Relaxed surfaces of Ti5As3 (Pnma)

Miller indices refer to the conventional cell with roughly a = 9.8 Å, b = 7.7 Å, c = 6.7 Å. A slab's termination, or an adsorbate's site, needn't be the most stable one. Unless it was free, the lattice is the bulk crystal's, which may come from another functional.

A (011) slab (36 As and 60 Ti atoms), relaxed in r2SCAN:
96
Lattice="9.8054 0 0 0 10.2584 0 0 0 29.1256" pbc="T T F"
As 3.174 3.847 7.396
As 1.729 8.976 7.396
As 9.527 1.924 7.581
As 5.181 7.053 7.581
Ti 2.138 1.427 7.673
Ti 2.764 6.556 7.673
Ti 4.863 2.037 8.169
Ti 0.674 4.206 8.205
Ti 0.039 7.166 8.169
Ti 4.229 9.335 8.205
Ti 5.461 4.754 8.724
Ti 9.247 9.883 8.724
As 6.622 0.229 8.95
As 8.086 5.358 8.95
Ti 7.736 2.73 9.093
Ti 6.972 7.859 9.093
As 3.22 1.053 9.881
As 1.682 6.182 9.881
Ti 2.809 3.643 10.021
Ti 2.094 8.772 10.021
Ti 0.593 1.912 10.155
Ti 4.31 7.041 10.155
Ti 5.513 2.39 10.757
Ti 9.195 7.52 10.757
Ti 9.79 4.503 10.878
Ti 4.918 9.632 10.878
As 4.709 4.79 11.175
As 0.194 9.919 11.175
Ti 7.525 0.02 11.581
As 8.075 2.658 11.645
Ti 7.183 5.149 11.581
As 6.633 7.787 11.645
As 1.685 3.176 12.442
As 3.218 8.305 12.442
Ti 2.647 0.72 12.458
Ti 2.256 5.849 12.458
As 5.103 1.075 12.845
As 9.605 6.204 12.845
Ti 9.774 1.317 13.167
Ti 4.934 6.446 13.167
Ti 4.271 3.486 13.273
Ti 0.631 8.615 13.273
Ti 9.187 3.952 13.83
Ti 5.521 9.081 13.83
Ti 6.946 2.146 14.102
Ti 7.762 7.276 14.102
As 6.62 4.751 14.234
As 8.088 9.88 14.234
As 1.717 0.378 14.892
As 3.186 5.507 14.892
Ti 2.043 2.983 15.023
Ti 2.86 8.112 15.023
Ti 4.284 1.178 15.295
Ti 0.618 6.307 15.295
Ti 9.174 1.643 15.853
Ti 5.534 6.773 15.853
Ti 4.871 3.812 15.959
Ti 0.031 8.941 15.959
As 0.201 4.054 16.28
As 4.702 9.183 16.28
As 6.588 1.953 16.684
Ti 7.55 4.409 16.667
As 8.12 7.083 16.684
Ti 7.159 9.538 16.667
As 3.173 2.472 17.481
Ti 2.622 5.109 17.544
As 1.73 7.601 17.481
Ti 2.28 10.239 17.544
As 9.612 0.34 17.95
As 5.096 5.469 17.95
Ti 4.888 0.626 18.248
Ti 0.015 5.755 18.248
Ti 0.61 2.739 18.368
Ti 4.292 7.868 18.368
Ti 5.496 3.218 18.97
Ti 9.212 8.347 18.97
Ti 7.712 1.486 19.105
Ti 6.996 6.615 19.105
As 8.123 4.076 19.244
As 6.585 9.206 19.244
Ti 2.834 2.399 20.032
Ti 2.069 7.528 20.032
As 1.719 4.9 20.175
As 3.183 10.03 20.175
Ti 0.559 0.375 20.402
Ti 4.344 5.504 20.402
Ti 5.576 0.923 20.92
Ti 9.132 6.053 20.92
Ti 9.766 3.093 20.956
Ti 4.942 8.222 20.956
As 4.624 3.205 21.545
Ti 7.041 3.702 21.453
As 0.278 8.334 21.545
Ti 7.667 8.831 21.453
As 8.077 1.283 21.729
As 6.631 6.412 21.729

A (100) slab (24 As and 40 Ti atoms), relaxed in r2SCAN with the first 32 atoms held:
64
Lattice="6.7368 0 0 0 7.7363 0 0 0 33.1929" pbc="T T F"
Ti 1.341 4.27 12.253
Ti 1.341 7.334 12.253
As 0.564 1.934 12.666
Ti 3.568 5.802 12.833
Ti 3.169 1.934 12.869
As 6.173 5.802 13.036
Ti 5.396 0.402 13.449
Ti 5.396 3.466 13.449
As 2.884 3.941 14.567
As 2.884 7.663 14.567
Ti 1.067 5.802 14.906
Ti 1.143 1.934 15.117
Ti 4.512 5.802 15.487
Ti 4.435 1.934 15.698
As 6.252 0.073 16.038
As 6.252 3.795 16.038
Ti 2.028 4.27 17.155
Ti 2.028 7.334 17.155
As 2.805 1.934 17.569
Ti 6.537 5.802 17.736
Ti 0.2 1.934 17.771
As 3.932 5.802 17.938
Ti 4.709 0.402 18.352
Ti 4.709 3.466 18.352
As 0.484 3.941 19.469
As 0.484 7.663 19.469
Ti 2.302 5.802 19.809
Ti 2.225 1.934 20.02
Ti 5.594 5.802 20.39
Ti 5.67 1.934 20.601
As 3.853 0.073 20.94
As 3.853 3.795 20.94
As 2.914 1.934 7.51
Ti 1.907 4.266 7.562
Ti 1.907 7.339 7.562
As 3.926 5.802 7.653
Ti 0.197 1.934 8.007
Ti 6.471 5.802 8.02
Ti 4.652 0.356 8.628
Ti 4.652 3.512 8.628
As 0.432 3.925 9.672
As 0.432 7.68 9.672
Ti 2.341 5.802 9.896
Ti 2.198 1.934 10.117
Ti 5.618 5.802 10.637
Ti 5.632 1.934 10.8
As 3.819 0.054 11.109
As 3.819 3.814 11.109
Ti 1.368 4.29 22.084
Ti 1.368 7.314 22.084
As 0.606 1.934 22.381
Ti 3.592 5.802 22.649
Ti 3.183 1.934 22.669
As 6.189 5.802 22.831
Ti 5.429 0.404 23.239
Ti 5.429 3.464 23.239
As 2.918 3.898 24.45
As 2.918 7.707 24.45
Ti 1.017 5.802 24.713
Ti 0.932 1.934 24.805
Ti 4.725 5.802 25.097
Ti 4.595 1.934 25.376
As 6.26 0.025 25.81
As 6.26 3.844 25.81

A (021) slab (48 As and 80 Ti atoms), relaxed in r2SCAN:
128
Lattice="9.8054 0 0 0 15.5367 0 0 0 29.1857" pbc="T T F"
As 1.641 11.886 7.479
Ti 4.217 12.569 8.137
As 5.132 10.228 8.221
Ti 2.748 9.715 8.508
Ti 9.175 12.931 8.545
As 6.663 13.884 8.472
Ti 2.847 2.012 8.642
As 4.874 3.426 8.708
Ti 0.013 10.428 8.769
As 3.266 15.016 8.834
Ti 0.209 2.958 8.894
As 3.145 7.141 9.079
Ti 0.804 0.38 9.25
Ti 5.604 0.822 9.281
Ti 6.926 11.443 9.415
Ti 7.169 3.825 9.621
As 9.374 5.336 9.611
Ti 0.628 7.705 9.763
As 8.129 1.497 9.93
Ti 2.113 4.845 9.954
Ti 2.092 12.61 9.977
Ti 5.42 8.43 10.057
As 8.039 9.074 10.118
Ti 4.937 5.642 10.294
Ti 4.899 13.735 10.472
As 1.672 10.125 10.711
Ti 4.295 11.052 10.681
As 0.157 14.013 10.693
As 1.729 2.358 10.838
Ti 7.688 6.631 10.997
Ti 7.523 14.555 10.963
Ti 9.152 11.638 11.132
Ti 4.337 2.914 11.276
Ti 2.689 15.514 11.508
Ti 9.196 3.585 11.649
Ti 2.823 7.794 11.638
As 5.151 0.491 11.704
As 6.611 12.231 11.834
Ti 9.77 0.796 11.943
As 6.578 4.41 11.959
As 3.198 5.282 12.248
Ti 0.574 6.206 12.241
Ti 9.779 8.863 12.194
As 4.691 9.251 12.381
As 3.213 13.006 12.402
Ti 7.014 1.897 12.557
Ti 7.146 9.72 12.652
Ti 5.486 6.848 12.78
Ti 0.627 13.545 13.092
Ti 2.263 10.669 13.23
Ti 2.055 2.984 13.283
Ti 5.526 14.208 13.413
As 8.05 7.402 13.474
As 9.61 11.12 13.515
As 8.094 15.088 13.553
Ti 4.93 11.488 13.699
As 1.703 0.448 13.903
Ti 4.862 4.031 13.855
Ti 4.287 1.358 13.99
As 0.178 4.429 13.988
As 1.701 8.147 14.087
Ti 7.528 4.88 14.348
Ti 7.758 12.583 14.277
Ti 9.179 1.984 14.396
Ti 2.625 5.81 14.838
Ti 4.276 8.706 14.79
Ti 2.855 13.643 14.909
As 6.604 2.543 15.099
As 5.08 6.261 15.198
Ti 9.19 9.331 15.195
Ti 9.765 6.659 15.331
As 6.606 10.241 15.283
Ti 0.027 14.739 15.487
As 3.192 11.138 15.633
As 3.147 3.288 15.712
As 4.708 15.106 15.671
Ti 0.623 12.018 15.773
Ti 6.958 7.706 15.903
Ti 7.166 0.02 15.955
Ti 5.529 12.681 16.093
Ti 0.583 3.841 16.405
Ti 2.244 0.969 16.534
Ti 2.111 8.792 16.628
As 9.594 1.439 16.805
As 8.115 13.22 16.784
Ti 5.476 4.484 16.945
As 8.101 5.408 16.938
Ti 4.877 1.827 16.992
As 1.675 6.279 17.227
Ti 4.868 9.893 17.243
As 1.708 13.995 17.352
Ti 7.726 2.896 17.548
Ti 4.294 7.105 17.537
As 0.249 10.198 17.482
Ti 7.592 10.712 17.678
Ti 9.239 7.776 17.91
Ti 4.249 14.588 18.053
Ti 2.786 4.059 18.189
Ti 2.62 11.671 18.223
As 6.631 8.332 18.348
As 6.574 0.565 18.474
As 5.06 12.213 18.493
Ti 9.198 15.174 18.505
Ti 9.802 12.491 18.713
Ti 0.035 5.047 18.892
As 3.136 1.615 19.068
Ti 0.517 2.259 19.129
Ti 7.016 5.844 19.232
Ti 6.995 13.616 19.208
As 3.227 9.192 19.256
Ti 5.531 2.984 19.422
As 4.471 5.353 19.575
Ti 2.266 6.864 19.565
Ti 2.023 14.784 19.771
Ti 0.702 9.867 19.905
Ti 5.707 10.309 19.935
As 8.047 3.548 20.107
Ti 5.111 7.731 20.292
Ti 4.916 0.262 20.417
As 8.169 11.21 20.352
As 9.776 7.264 20.478
Ti 7.749 8.678 20.543
Ti 4.272 13.295 20.64
Ti 7.651 0.975 20.678
As 1.761 12.343 20.714
As 0.229 0.461 20.965
Ti 9.12 13.657 21.049
As 6.544 14.34 21.707
